Relaxed point defects in MgSnP2 (I-42d)

Each is one defect in a periodic cell, named by the atoms that it adds and removes. Nearby atoms may have rearranged, and its site needn't be the most stable one. Unless it was free, the lattice is the bulk crystal's, which may come from another functional.

One P vacancy (Mg12P23Sn12, charge +3), relaxed in r2SCAN+rVV10:
47
Lattice="2.9428 -8.8283 -5.7279 2.9428 8.8283 -5.7279 8.8283 -2.9428 5.7279" pbc="T T T"
Mg 5.891 -2.977 -8.678
Mg 5.625 3.194 -8.358
Sn 9.076 -0.366 -8.237
P 4.332 -4.413 -7.193
P 4.44 1.381 -7.187
P 7.293 -1.552 -7.093
Sn 6.134 -5.556 -6.055
Sn 5.9 0.022 -5.675
Sn 11.808 0.001 -5.655
Mg 8.83 2.956 -5.706
Sn 5.858 5.853 -5.72
Mg 8.879 -3.017 -5.642
P 13.191 -4.444 -4.268
P 10.333 -1.468 -4.279
P 4.416 -1.442 -4.309
P 7.394 1.456 -4.295
P 4.446 4.362 -4.313
P 7.292 -4.46 -4.215
Mg 8.862 -5.968 -2.882
Sn 11.736 -2.972 -2.863
Sn 5.847 -2.872 -2.864
Mg 2.915 0.027 -2.907
Sn 5.964 2.95 -2.91
Mg 8.857 -0.002 -2.836
P 10.236 -4.397 -1.464
P 4.421 1.504 -1.491
P 10.289 -10.227 -1.441
P 7.366 -7.389 -1.39
P 4.448 -4.376 -1.422
P 1.518 -1.471 -1.433
P 7.333 -1.461 -1.44
P 10.346 1.497 -1.444
P 7.374 4.399 -1.428
Mg 11.511 5.658 -0.228
Mg 11.754 -5.788 -0.03
Sn 8.789 -2.936 -0.033
Mg 11.786 -0.038 -0.039
Mg 5.905 0.057 -0.019
Sn 8.843 2.91 -0.028
P 10.295 -7.27 1.397
P 7.363 -4.387 1.427
P 10.281 -1.49 1.37
P 4.373 -1.429 1.379
P 7.398 1.459 1.406
Sn 8.836 -0.048 2.779
Sn 8.817 -5.839 2.855
Mg 5.89 -2.932 2.856

One P vacancy (Mg12P23Sn12, charge -3), relaxed in r2SCAN+rVV10:
47
Lattice="2.9428 -8.8283 -5.7279 2.9428 8.8283 -5.7279 8.8283 -2.9428 5.7279" pbc="T T T"
Mg 5.911 -2.903 -8.654
Sn 8.342 0.26 -8.676
P 4.414 -4.349 -7.272
P 4.514 1.406 -7.201
P 7.348 -1.528 -7.098
Mg 2.997 2.937 -5.814
Mg 8.864 -2.962 -5.702
Sn 5.879 -0.096 -5.69
Sn 5.578 -5.973 -5.602
Mg 3.113 -8.563 -5.474
P 13.267 -4.359 -4.391
P 4.454 4.407 -4.352
P 7.311 -4.42 -4.345
P 10.396 -1.485 -4.299
P 7.337 1.455 -4.309
P 4.378 -1.5 -4.226
Mg 3.234 -6.218 -3.065
Sn 5.913 -2.993 -2.867
Sn 11.812 -2.987 -2.873
Mg 8.858 -0.013 -2.888
Sn 5.862 2.93 -2.865
Mg 8.721 -5.928 -2.85
Mg 2.927 0.046 -2.81
P 10.415 -10.354 -1.463
P 7.351 -7.542 -1.46
P 4.447 -4.499 -1.467
P 10.332 1.524 -1.472
P 7.382 4.405 -1.481
P 10.278 -4.416 -1.437
P 7.32 -1.458 -1.414
P 4.344 1.584 -1.39
P 1.445 -1.359 -1.283
Sn 8.963 -8.824 -0.023
Mg 5.977 -5.973 -0.047
Mg 11.768 -5.935 -0.003
Sn 2.985 -2.928 -0.038
Sn 8.819 -2.93 -0.013
Mg 5.748 0.007 0.014
Sn 8.829 2.945 -0.015
P 7.37 -4.404 1.423
P 10.302 -1.439 1.379
P 7.315 1.468 1.396
P 10.453 -7.465 1.546
P 4.186 -1.34 1.503
Mg 5.845 -2.84 2.81
Sn 8.821 0.043 2.827
Sn 8.942 -5.82 2.885

One P vacancy (Mg12P23Sn12, charge +1), relaxed in r2SCAN+rVV10:
47
Lattice="2.9428 -8.8283 -5.7279 2.9428 8.8283 -5.7279 8.8283 -2.9428 5.7279" pbc="T T T"
Mg 5.921 -3.026 -8.483
Mg 5.691 3.152 -8.478
P 7.377 -1.309 -7.287
P 4.417 1.454 -7.195
P 4.458 -4.578 -7.035
Mg 2.989 -2.94 -5.773
Mg 8.815 -2.898 -5.834
Sn 5.909 0.028 -5.748
Mg 2.948 2.938 -5.73
Mg 8.828 2.948 -5.715
Sn 5.896 5.866 -5.706
Sn 5.877 -6.102 -5.537
P 7.329 -4.403 -4.356
P 4.463 -1.465 -4.335
P 10.3 -1.47 -4.338
P 7.326 1.49 -4.28
P 4.437 4.393 -4.276
P 13.216 -4.498 -4.199
Sn 5.874 -8.632 -3.053
Mg 8.862 -5.829 -2.901
Sn 5.92 -2.924 -2.895
Sn 11.749 -2.928 -2.889
Mg 2.982 -0.001 -2.887
Mg 8.84 0.012 -2.883
Sn 5.869 2.927 -2.816
Mg 8.807 5.907 -2.846
P 7.353 -7.307 -1.488
P 4.444 -4.386 -1.456
P 7.405 -1.503 -1.456
P 10.303 -10.271 -1.406
P 10.326 -4.387 -1.439
P 1.516 -1.495 -1.436
P 4.427 1.425 -1.383
P 10.314 1.489 -1.436
P 7.372 4.379 -1.417
Mg 11.577 5.657 -0.128
Sn 8.778 -8.816 -0.046
Sn 8.847 -2.949 -0.005
Mg 5.947 -0.046 -0.013
Sn 8.826 2.904 0.015
P 10.237 -7.302 1.35
P 7.362 -4.379 1.435
P 10.299 -1.485 1.429
P 4.384 -1.441 1.42
P 7.395 1.439 1.462
Sn 8.806 -5.858 2.861
Sn 8.87 -0.023 2.882

One P vacancy (Mg12P23Sn12, charge -1), loosely relaxed in r2SCAN+rVV10:
47
Lattice="2.9428 -8.8283 -5.7279 2.9428 8.8283 -5.7279 8.8283 -2.9428 5.7279" pbc="T T T"
Mg 5.953 -2.895 -8.612
Sn 8.507 0.14 -8.617
P 4.402 -4.325 -7.285
P 4.486 1.401 -7.166
P 7.404 -1.551 -7.045
Mg 3.136 -8.664 -5.717
Sn 5.471 -6.071 -5.743
Sn 5.914 -0.094 -5.693
Sn 11.752 -0.026 -5.74
Mg 3.006 2.931 -5.744
Mg 8.792 -3.1 -5.648
P 7.149 -4.58 -4.365
P 13.334 -4.311 -4.35
P 4.393 -1.497 -4.276
P 10.319 -1.523 -4.286
P 7.337 1.457 -4.285
P 4.476 4.413 -4.305
Mg 8.742 -5.912 -2.911
Sn 5.9 -2.988 -2.9
Sn 11.801 -2.965 -2.871
Mg 2.97 0.045 -2.871
Mg 8.834 -0.012 -2.862
Mg 3.009 -5.924 -2.836
Sn 5.887 2.93 -2.83
P 7.344 -7.445 -1.46
P 10.258 -4.402 -1.478
P 10.355 1.487 -1.451
P 10.379 -10.242 -1.428
P 4.467 -4.43 -1.417
P 1.551 -1.475 -1.395
P 7.318 -1.485 -1.434
P 4.349 1.554 -1.412
P 7.406 4.414 -1.446
Mg 11.758 -5.887 -0.06
Mg 5.956 -5.938 0.014
Sn 3.023 -2.942 0.037
Sn 8.829 -2.922 -0.019
Mg 5.796 0.025 -0.021
Sn 8.911 2.988 -0.031
P 7.374 1.531 1.339
P 10.334 -7.408 1.428
P 10.276 -1.439 1.411
P 7.412 -4.407 1.453
P 4.318 -1.377 1.506
Sn 8.817 0.101 2.806
Sn 8.902 -5.871 2.88
Mg 5.897 -2.869 2.862

One P vacancy (Mg12P23Sn12, charge -2, atomic moments summing to 0.4 μB), loosely relaxed in r2SCAN+rVV10:
47
Lattice="2.9428 -8.8283 -5.7279 2.9428 8.8283 -5.7279 8.8283 -2.9428 5.7279" pbc="T T T"
Mg 5.924 -2.895 -8.641
Sn 8.449 0.205 -8.63
P 4.407 -4.328 -7.274
P 4.513 1.414 -7.201
P 7.373 -1.538 -7.077
Mg 3.004 2.931 -5.792
Mg 8.838 -3.019 -5.683
Sn 5.888 -0.091 -5.699
Mg 3.113 -8.606 -5.567
Sn 5.531 -5.992 -5.646
P 13.285 -4.345 -4.378
P 7.249 -4.478 -4.35
P 10.355 -1.502 -4.288
P 7.33 1.456 -4.301
P 4.455 4.408 -4.332
P 4.386 -1.493 -4.247
Mg 3.196 -6.169 -3.044
Mg 8.739 -5.911 -2.874
Sn 5.909 -2.983 -2.879
Sn 11.812 -2.973 -2.872
Mg 8.835 -0.013 -2.879
Sn 5.86 2.925 -2.851
Mg 2.945 0.045 -2.833
P 4.442 -4.485 -1.481
P 10.272 -4.398 -1.452
P 10.333 1.501 -1.464
P 7.386 4.401 -1.471
P 10.391 -10.284 -1.442
P 7.363 -7.482 -1.44
P 7.318 -1.469 -1.413
P 4.333 1.576 -1.389
P 1.49 -1.426 -1.337
Sn 8.891 -8.833 0.006
Mg 5.955 -5.944 -0.016
Mg 11.76 -5.905 -0.024
Sn 3.003 -2.959 -0.015
Sn 8.827 -2.921 -0.008
Mg 5.766 0.02 0.001
Sn 8.856 2.961 -0.023
P 7.393 -4.405 1.441
P 10.296 -1.436 1.397
P 7.339 1.495 1.375
P 10.404 -7.433 1.507
P 4.246 -1.373 1.492
Mg 5.867 -2.855 2.842
Sn 8.825 0.075 2.819
Sn 8.913 -5.853 2.887

One Mg vacancy (Mg11P24Sn12, charge -2), relaxed in r2SCAN+rVV10:
47
Lattice="2.9428 -8.8283 -5.7279 2.9428 8.8283 -5.7279 8.8283 -2.9428 5.7279" pbc="T T T"
Mg 5.843 -2.862 -8.703
P 4.44 -4.405 -7.207
P 7.342 -1.442 -7.186
P 4.411 1.448 -7.183
Mg 8.829 -2.932 -5.756
Sn 5.827 -5.909 -5.713
Mg 2.946 -2.966 -5.734
Sn 5.864 -0.006 -5.733
P 4.338 -7.523 -4.506
P 13.324 -4.248 -4.482
P 7.326 -4.41 -4.318
P 4.402 -1.462 -4.261
P 10.319 -1.475 -4.298
P 7.327 1.468 -4.296
P 4.445 4.412 -4.305
Mg 2.991 -5.981 -2.98
Sn 5.843 -8.778 -2.934
Mg 8.817 -5.889 -2.871
Sn 5.882 -2.957 -2.864
Sn 11.813 -2.998 -2.927
Mg 8.833 -0.005 -2.867
Sn 5.883 2.949 -2.852
Mg 2.848 -0.043 -2.762
P 4.405 -4.436 -1.463
P 7.351 -7.388 -1.44
P 10.302 -4.399 -1.439
P 7.353 -1.497 -1.42
P 4.403 1.496 -1.426
P 10.292 1.491 -1.436
P 7.38 4.383 -1.423
P 10.464 -10.368 -1.242
P 1.339 -1.414 -1.228
Sn 8.86 -8.871 -0.043
Mg 5.904 -5.883 0.01
Sn 8.839 -2.951 0.017
Sn 2.94 -2.922 -0.032
Mg 5.868 0 0.021
Mg 11.767 -0.007 -0.005
Sn 8.885 2.973 0.051
P 10.273 -7.366 1.432
P 7.386 1.473 1.435
P 7.396 -4.423 1.467
P 4.418 -1.502 1.475
P 10.275 -1.464 1.457
Sn 8.902 -5.86 2.932
Sn 8.773 -0.031 2.927
Mg 5.982 -2.895 2.964

One Mg vacancy (Mg11P24Sn12, charge -1, atomic moments summing to 0.5 μB), loosely relaxed in r2SCAN+rVV10:
47
Lattice="2.9428 -8.8283 -5.7279 2.9428 8.8283 -5.7279 8.8283 -2.9428 5.7279" pbc="T T T"
Mg 5.867 -2.85 -8.716
P 4.456 -4.379 -7.201
P 7.329 -1.434 -7.184
P 4.407 1.45 -7.181
Mg 8.816 -2.931 -5.759
Sn 5.855 -5.892 -5.718
Mg 2.947 -2.95 -5.731
Sn 5.854 0 -5.724
Sn 11.764 -0.012 -5.722
P 4.351 -7.498 -4.515
P 13.316 -4.228 -4.517
P 7.325 -4.399 -4.308
P 4.403 -1.465 -4.255
P 10.298 -1.477 -4.292
P 7.325 1.468 -4.298
P 4.449 4.406 -4.301
Mg 2.981 -5.98 -2.966
Sn 5.836 -8.79 -2.928
Mg 8.827 -5.879 -2.877
Sn 5.877 -2.953 -2.852
Sn 11.808 -2.978 -2.925
Mg 8.816 -0.001 -2.86
Mg 2.865 -0.04 -2.761
Sn 5.879 2.932 -2.849
Mg 8.885 5.853 -2.799
P 7.358 -7.385 -1.46
P 4.408 -4.445 -1.461
P 10.311 -4.396 -1.448
P 7.354 -1.498 -1.415
P 4.411 1.487 -1.414
P 10.295 1.484 -1.439
P 7.36 4.366 -1.408
P 10.366 -10.34 -1.309
P 1.354 -1.421 -1.229
Mg 5.904 -5.892 0.013
Sn 2.949 -2.942 -0.018
Sn 8.845 -2.95 0.009
Mg 5.884 -0.004 0.028
Mg 11.77 -0.003 -0.006
Sn 8.881 2.952 0.041
P 10.286 -7.361 1.438
P 7.414 -4.438 1.454
P 4.416 -1.495 1.475
P 10.291 -1.477 1.455
P 7.399 1.457 1.461
Sn 8.901 -5.865 2.938
Sn 8.841 -0.023 2.93

One Sn vacancy (Mg12P24Sn11, charge -4), relaxed in r2SCAN+rVV10:
47
Lattice="2.9428 -8.8283 -5.7279 2.9428 8.8283 -5.7279 8.8283 -2.9428 5.7279" pbc="T T T"
Mg 5.905 -0.01 -11.416
Mg 5.994 -2.805 -8.467
Sn 8.783 -0.151 -8.512
Mg 5.79 2.805 -8.45
P 4.422 -4.413 -7.155
P 7.231 -1.225 -6.991
P 4.496 1.288 -6.959
Mg 8.687 -2.849 -5.813
Mg 3.025 2.91 -5.804
Sn 5.891 -5.92 -5.729
Sn 11.735 -0.003 -5.705
Sn 5.901 5.839 -5.725
Mg 3.011 -2.856 -5.644
Mg 8.754 2.805 -5.634
P 4.629 -1.381 -4.478
P 7.122 1.352 -4.461
P 7.314 -4.418 -4.291
P 10.249 -1.471 -4.317
P 4.456 -7.376 -4.249
P 13.21 -4.376 -4.226
P 4.412 4.446 -4.25
Sn 5.728 -2.921 -2.951
Mg 3.078 -0.105 -3.01
Mg 8.701 0.109 -3
Sn 6.01 2.902 -2.96
Mg 8.826 -5.877 -2.88
Sn 11.794 2.919 -2.858
Mg 8.821 5.867 -2.872
Sn 11.816 -2.766 -2.771
P 7.368 -7.389 -1.461
P 10.315 -4.389 -1.461
P 7.354 -1.528 -1.511
P 4.421 1.506 -1.495
P 10.305 -10.283 -1.424
P 4.426 -4.473 -1.397
P 1.506 -1.475 -1.444
P 10.275 1.488 -1.429
P 7.325 4.448 -1.383
Mg 5.907 -0.001 -0.092
Sn 8.819 -2.948 -0.042
Sn 8.852 3.012 0.003
P 10.32 -7.383 1.435
P 7.383 -4.446 1.42
P 4.45 -1.469 1.373
P 10.3 -1.482 1.41
P 7.393 1.471 1.404
Sn 8.859 -0.006 2.857

One Sn vacancy (Mg12P24Sn11, charge -3, atomic moments summing to 0.5 μB), relaxed in r2SCAN+rVV10:
47
Lattice="2.9428 -8.8283 -5.7279 2.9428 8.8283 -5.7279 8.8283 -2.9428 5.7279" pbc="T T T"
Mg 5.939 -2.843 -8.509
Sn 8.776 -0.102 -8.55
Mg 5.893 2.857 -8.526
P 4.411 -4.417 -7.156
P 7.163 -1.207 -7.05
P 4.541 1.317 -7.074
Sn 5.915 -5.899 -5.756
Mg 8.664 -2.81 -5.754
Mg 2.962 -8.832 -5.714
Sn 11.746 -0.003 -5.716
Mg 3.037 2.875 -5.712
Sn 5.893 5.842 -5.721
Mg 3.007 -2.881 -5.625
Mg 8.768 2.828 -5.623
P 4.604 -1.388 -4.468
P 7.144 1.377 -4.445
P 4.473 -7.364 -4.302
P 7.308 -4.404 -4.283
P 13.214 -4.403 -4.278
P 10.274 -1.451 -4.283
P 4.431 4.435 -4.234
Mg 3.073 -0.115 -2.983
Mg 8.697 0.111 -2.967
Mg 8.821 -5.877 -2.881
Sn 5.729 -2.904 -2.943
Sn 6.026 2.908 -2.935
Mg 8.817 5.866 -2.865
Sn 11.81 -2.865 -2.825
Sn 11.786 2.92 -2.846
P 7.358 -7.385 -1.454
P 7.346 -1.526 -1.492
P 4.433 1.507 -1.494
P 10.303 -10.281 -1.434
P 4.44 -4.451 -1.385
P 10.316 -4.406 -1.444
P 1.502 -1.485 -1.437
P 10.303 1.453 -1.416
P 7.31 4.471 -1.362
Mg 5.894 -0.003 -0.069
Sn 8.814 -2.949 -0.036
Sn 8.834 2.98 -0.015
P 10.3 -7.389 1.449
P 7.386 -4.441 1.432
P 4.427 -1.473 1.397
P 10.293 -1.508 1.434
P 7.387 1.468 1.411
Sn 8.857 -0.005 2.854

One interstitial P atom (Mg12P25Sn12, charge +1), loosely relaxed in r2SCAN+rVV10:
49
Lattice="2.9428 -8.8283 -5.7279 2.9428 8.8283 -5.7279 8.8283 -2.9428 5.7279" pbc="T T T"
Mg 5.832 -2.859 -8.439
P 7.413 -1.429 -7.162
P 4.486 1.458 -7.172
P 4.401 -4.438 -7.127
Sn 5.876 -5.893 -5.719
Mg 8.841 -2.905 -5.704
Sn 5.953 -0.004 -5.721
P 4.483 4.521 -4.385
P 4.43 -7.375 -4.307
P 7.359 -4.416 -4.327
P 13.172 -4.37 -4.274
P 4.474 -1.461 -4.322
P 10.3 -1.383 -4.275
P 7.401 1.466 -4.259
Sn 5.913 -8.815 -2.895
Mg 2.962 -5.861 -2.909
Sn 5.923 -2.941 -2.905
Mg 2.955 -0.044 -2.879
Sn 5.85 2.848 -2.878
Mg 8.818 -5.858 -2.848
Sn 11.723 -2.869 -2.848
Mg 8.845 -0.011 -2.767
P 4.448 -4.392 -1.488
P 7.272 4.435 -1.511
P 10.294 -10.273 -1.438
P 7.357 -7.363 -1.449
P 10.293 -4.365 -1.427
P 1.483 -1.47 -1.447
P 7.347 -1.495 -1.419
P 4.373 1.462 -1.428
P 10.39 1.606 -1.346
Sn 3.045 -2.874 -0.095
Sn 8.829 -8.808 -0.029
Mg 5.872 -5.896 -0.034
Mg 11.778 -5.847 -0.015
Sn 8.762 -2.994 -0.001
Mg 5.877 0.002 -0.013
Sn 8.627 3.049 0.049
Mg 11.756 5.879 -0.014
Mg 11.733 -0.355 0.065
P 11.325 2.104 0.622
P 10.309 -7.349 1.382
P 7.33 -4.456 1.424
P 4.431 -1.46 1.428
P 10.181 -1.592 1.497
P 7.327 1.463 1.453
Sn 8.9 -5.847 2.783
Mg 5.905 -2.936 2.85
Sn 8.835 0.021 2.865

One interstitial P atom (Mg12P25Sn12, charge +3), loosely relaxed in r2SCAN+rVV10:
49
Lattice="2.9428 -8.8283 -5.7279 2.9428 8.8283 -5.7279 8.8283 -2.9428 5.7279" pbc="T T T"
P 6.618 0.581 -9.331
Mg 6.087 -2.817 -8.761
Sn 8.866 -0.152 -8.27
P 5.075 1.105 -7.764
P 4.557 -4.161 -7.334
P 7.488 -1.729 -6.955
Sn 5.931 -5.689 -5.951
Mg 2.99 -2.881 -5.792
Sn 6.059 -0.133 -5.698
Sn 11.822 0.102 -5.56
Mg 8.915 -3.183 -5.523
P 3.687 -6.49 -4.945
P 13.031 -4.721 -4.354
P 4.513 4.372 -4.376
P 10.416 -1.523 -4.311
P 4.442 -1.439 -4.321
P 7.391 1.478 -4.346
P 7.265 -4.559 -4.182
Sn 11.809 -3.076 -2.968
Mg 8.862 -0.041 -2.967
Sn 5.915 -2.887 -2.893
Mg 2.955 0.015 -2.902
Sn 5.879 2.862 -2.908
Mg 8.552 5.774 -2.936
Mg 8.882 -5.937 -2.818
Mg 2.781 -5.35 -2.79
P 7.366 -1.412 -1.487
P 10.294 1.468 -1.547
P 4.52 -4.316 -1.389
P 10.302 -4.337 -1.425
P 1.54 -1.449 -1.418
P 4.384 1.476 -1.443
P 7.316 4.256 -1.398
P 7.414 -7.382 -1.345
P 10.994 -9.899 -0.812
Mg 11.53 5.414 -0.062
Sn 2.991 -2.922 0.005
Sn 8.814 -2.847 -0.047
Mg 5.834 -0.04 -0.022
Mg 11.688 0.174 0.028
Sn 8.685 2.672 -0.045
Mg 5.959 -5.825 0.053
P 10.149 -7.025 1.441
P 10.359 -1.463 1.367
P 7.337 -4.206 1.47
P 4.318 -1.369 1.477
P 7.294 1.289 1.509
Sn 9.057 0.117 2.825
Sn 8.719 -5.687 2.915

One interstitial P atom (Mg12P25Sn12, charge -1), loosely relaxed in r2SCAN+rVV10:
49
Lattice="2.9428 -8.8283 -5.7279 2.9428 8.8283 -5.7279 8.8283 -2.9428 5.7279" pbc="T T T"
Mg 5.794 -2.963 -8.839
Sn 8.835 -0.076 -8.628
P 4.495 -4.46 -7.252
P 7.302 -1.513 -7.24
P 4.454 1.653 -6.957
Mg 3.067 -2.856 -5.935
Sn 5.949 0.014 -5.774
Sn 5.854 -5.935 -5.732
Mg 8.767 -2.911 -5.731
Mg 8.845 2.921 -5.702
Mg 2.971 3.056 -5.474
P 4.395 -7.515 -4.383
P 4.468 -1.449 -4.356
P 7.314 -4.435 -4.299
P 10.262 -1.404 -4.297
P 7.374 1.471 -4.261
P 4.615 4.446 -4.197
P 13.014 -4.12 -3.92
Mg 2.965 -5.949 -2.937
Sn 5.884 -2.924 -2.891
Mg 2.986 0.034 -2.933
Mg 8.824 0.04 -2.836
Sn 5.976 2.93 -2.79
Mg 8.86 5.787 -2.81
Mg 8.723 -5.835 -2.719
Sn 11.657 -2.611 -2.599
P 10.783 1.204 -1.788
P 4.469 -4.454 -1.492
P 1.609 -1.53 -1.526
P 10.325 -10.395 -1.389
P 7.303 -7.447 -1.398
P 10.233 -4.275 -1.369
P 7.337 -1.459 -1.422
P 4.427 1.482 -1.434
P 7.34 4.418 -1.324
P 10.766 2.532 -0.087
Sn 8.852 -8.887 -0.032
Sn 3.032 -2.992 -0.044
Mg 5.863 0.01 0.028
Mg 11.661 5.528 -0.022
Sn 8.738 -2.915 0.073
Sn 8.537 3.211 0.494
P 10.518 -7.412 1.143
P 4.467 -1.54 1.44
P 7.418 -4.492 1.481
P 10.219 -1.442 1.451
P 7.198 1.444 1.641
Sn 9.128 -5.975 2.632
Sn 8.786 -0.027 2.934

One interstitial P atom (Mg12P25Sn12, charge -3), loosely relaxed in r2SCAN+rVV10:
49
Lattice="2.9428 -8.8283 -5.7279 2.9428 8.8283 -5.7279 8.8283 -2.9428 5.7279" pbc="T T T"
Sn 8.865 -0.071 -8.567
Mg 5.723 -2.604 -8.457
P 4.557 -4.511 -7.214
P 7.495 -1.515 -7.02
P 4.607 1.557 -6.973
Mg 3.115 -2.843 -5.99
Sn 5.77 5.894 -5.776
Sn 5.9 -6.003 -5.698
Sn 11.779 -0.049 -5.729
Mg 2.947 2.838 -5.694
Mg 8.786 2.898 -5.655
Mg 8.986 -3.016 -5.555
Sn 6.08 0.034 -5.631
P 3.764 4.861 -4.595
P 4.397 -7.547 -4.331
P 4.487 -1.45 -4.342
P 7.298 -4.45 -4.242
P 10.277 -1.31 -4.156
P 12.875 -4.353 -4.093
P 7.311 1.589 -4.119
P 10.101 -7.461 -3.982
Mg 2.992 -5.918 -2.929
Mg 3.111 0.16 -2.931
Sn 5.748 3.326 -2.913
Sn 5.857 -2.948 -2.832
Mg 8.81 -5.785 -2.703
Sn 11.838 -2.695 -2.711
Mg 8.831 0.214 -2.69
Mg 8.852 5.695 -2.719
P 11.035 1.268 -1.916
P 1.644 -1.339 -1.588
P 7.325 -7.389 -1.38
P 4.378 -4.418 -1.399
P 10.296 -4.217 -1.374
P 7.321 -1.458 -1.419
P 4.548 1.541 -1.396
P 10.324 -10.409 -1.336
P 7.421 4.286 -1.232
Sn 8.356 2.068 -0.413
P 10.838 2.679 -0.231
Sn 8.746 -2.907 0.048
Mg 5.819 -0.07 0.131
Mg 11.61 5.489 0.051
P 10.59 -7.402 1.081
P 7.436 -4.488 1.461
P 4.378 -1.652 1.5
P 10.206 -1.429 1.451
Sn 9.286 -5.848 2.546
Sn 8.775 -0.028 2.976

One interstitial P atom (Mg12P25Sn12, charge +2, atomic moments summing to 0.5 μB), loosely relaxed in r2SCAN+rVV10:
49
Lattice="2.9428 -8.8283 -5.7279 2.9428 8.8283 -5.7279 8.8283 -2.9428 5.7279" pbc="T T T"
Mg 5.882 -2.787 -8.399
P 4.416 -4.417 -7.164
P 4.577 1.38 -7.24
P 7.47 -1.402 -7.133
Sn 5.865 -5.866 -5.717
Mg 2.962 -2.918 -5.732
Mg 8.844 -2.895 -5.652
Sn 5.98 -0.02 -5.687
Mg 8.806 2.945 -5.744
P 13.181 -4.431 -4.37
P 4.417 4.486 -4.445
P 4.431 -7.357 -4.314
P 7.343 -4.409 -4.308
P 4.474 -1.462 -4.314
P 10.357 -1.414 -4.244
P 7.381 1.499 -4.227
Sn 5.923 -8.777 -2.894
Mg 8.81 -5.864 -2.853
Mg 2.989 -5.839 -2.918
Sn 5.912 -2.935 -2.884
Mg 2.968 -0.013 -2.902
Sn 11.773 -2.943 -2.844
Mg 8.864 -0.02 -2.761
Sn 5.813 2.862 -2.841
P 10.288 -10.241 -1.458
P 4.431 -4.378 -1.46
P 1.477 -1.415 -1.458
P 7.238 4.496 -1.544
P 7.357 -7.345 -1.427
P 10.309 -4.4 -1.431
P 7.361 -1.503 -1.413
P 4.357 1.474 -1.413
P 10.427 1.646 -1.271
Sn 2.997 -2.845 -0.122
Mg 11.788 -0.468 -0.073
Mg 11.754 -11.728 -0.034
Sn 8.832 -8.797 -0.019
Sn 8.783 -3.008 -0.01
Mg 5.866 -0.023 -0.021
Sn 8.558 3.061 -0.018
P 11.13 1.851 0.833
P 10.306 -7.342 1.406
P 7.338 -4.453 1.437
P 4.386 -1.467 1.422
P 7.313 1.465 1.427
P 10.201 -1.567 1.457
Sn 8.923 -5.816 2.798
Mg 5.91 -2.905 2.823
Sn 8.839 0.035 2.838

One interstitial Sn atom (Mg12P24Sn13, charge +4), relaxed in r2SCAN+rVV10:
49
Lattice="2.9428 -8.8283 -5.7279 2.9428 8.8283 -5.7279 8.8283 -2.9428 5.7279" pbc="T T T"
Mg 5.901 -2.964 -8.635
Mg 5.844 2.966 -8.571
P 7.329 -1.447 -7.251
P 4.309 -4.341 -7.228
P 4.416 1.436 -7.162
Mg 8.812 -2.736 -5.771
Sn 5.898 -0.02 -5.799
Sn 5.582 -5.828 -5.728
Sn 11.751 0.02 -5.667
Mg 2.956 8.8 -5.729
Sn 8.827 -5.886 -5.602
P 7.254 -4.405 -4.367
P 7.384 1.418 -4.389
P 4.405 4.444 -4.395
P 4.358 -7.375 -4.26
P 13.254 -4.377 -4.256
P 4.508 -1.494 -4.311
P 10.329 -1.482 -4.273
Sn 5.895 2.932 -3.167
Sn 5.878 -8.81 -2.884
Mg 2.924 -0.09 -2.94
Mg 8.85 0.015 -2.9
Sn 11.764 -2.934 -2.843
Sn 5.844 -2.832 -2.711
Mg 8.839 -5.883 -2.603
P 10.4 1.433 -1.519
P 7.336 -7.419 -1.409
P 4.435 -4.415 -1.43
P 10.316 -4.345 -1.369
P 1.49 -1.464 -1.44
P 7.458 -1.483 -1.427
P 4.408 1.627 -1.421
P 7.351 4.252 -1.418
P 10.228 -10.319 -1.348
Sn 2.953 -2.928 -0.056
Mg 5.928 -5.868 -0.009
Mg 11.739 -5.857 0.048
Mg 5.89 -0.19 -0.011
Mg 11.778 -0.046 -0.032
Sn 9.135 2.887 -0.018
Sn 8.823 -2.956 0.082
P 10.291 -7.347 1.43
P 4.354 -1.487 1.442
P 7.466 1.466 1.362
P 7.353 -4.421 1.483
P 10.273 -1.426 1.467
Sn 8.884 -5.864 2.843
Mg 5.903 -2.867 2.828
Sn 8.825 -0.145 3.019

One interstitial Sn atom (Mg12P24Sn13, charge +2), loosely relaxed in r2SCAN+rVV10:
49
Lattice="2.9428 -8.8283 -5.7279 2.9428 8.8283 -5.7279 8.8283 -2.9428 5.7279" pbc="T T T"
Mg 6.051 -2.797 -8.357
P 4.584 1.316 -7.306
P 4.356 -4.525 -7.164
P 7.508 -1.369 -7.044
Mg 3.111 2.751 -6.029
Sn 5.906 -5.937 -5.733
Sn 5.942 -0.005 -5.678
Sn 11.68 -0.016 -5.662
Mg 2.958 8.741 -5.682
Mg 8.808 -2.936 -5.601
P 4.375 4.417 -4.379
P 4.436 -7.386 -4.326
P 7.312 -4.456 -4.277
P 13.181 -4.518 -4.309
P 4.452 -1.493 -4.327
P 7.352 1.523 -4.286
P 10.302 -1.491 -4.186
Sn 5.925 -8.79 -2.881
Mg 2.987 -5.866 -2.945
Mg 8.859 -5.902 -2.876
Sn 5.868 -2.964 -2.862
Mg 2.972 -0.009 -2.911
Sn 5.802 2.922 -2.928
Sn 11.769 -3.009 -2.85
Mg 8.778 0.001 -2.83
P 7.155 4.559 -1.59
P 1.451 -1.459 -1.5
P 4.42 1.469 -1.456
P 7.395 -7.368 -1.441
P 4.379 -4.4 -1.443
P 10.298 -4.417 -1.42
P 7.33 -1.505 -1.438
P 10.268 1.548 -1.448
P 10.099 -10.483 -1.273
Sn 8.601 3.133 -0.219
Sn 2.92 -2.895 -0.08
Mg 5.887 -5.872 -0.047
Mg 11.758 -5.896 0
Sn 8.81 -2.95 -0.042
Mg 5.901 0.005 -0.018
P 10.262 -7.379 1.41
P 7.368 -4.408 1.4
P 10.259 -1.451 1.417
P 4.355 -1.44 1.368
Sn 10.416 1.435 1.407
P 7.436 1.456 1.42
Mg 5.825 -2.94 2.728
Sn 8.835 -5.868 2.803
Sn 8.61 -0.257 3.055
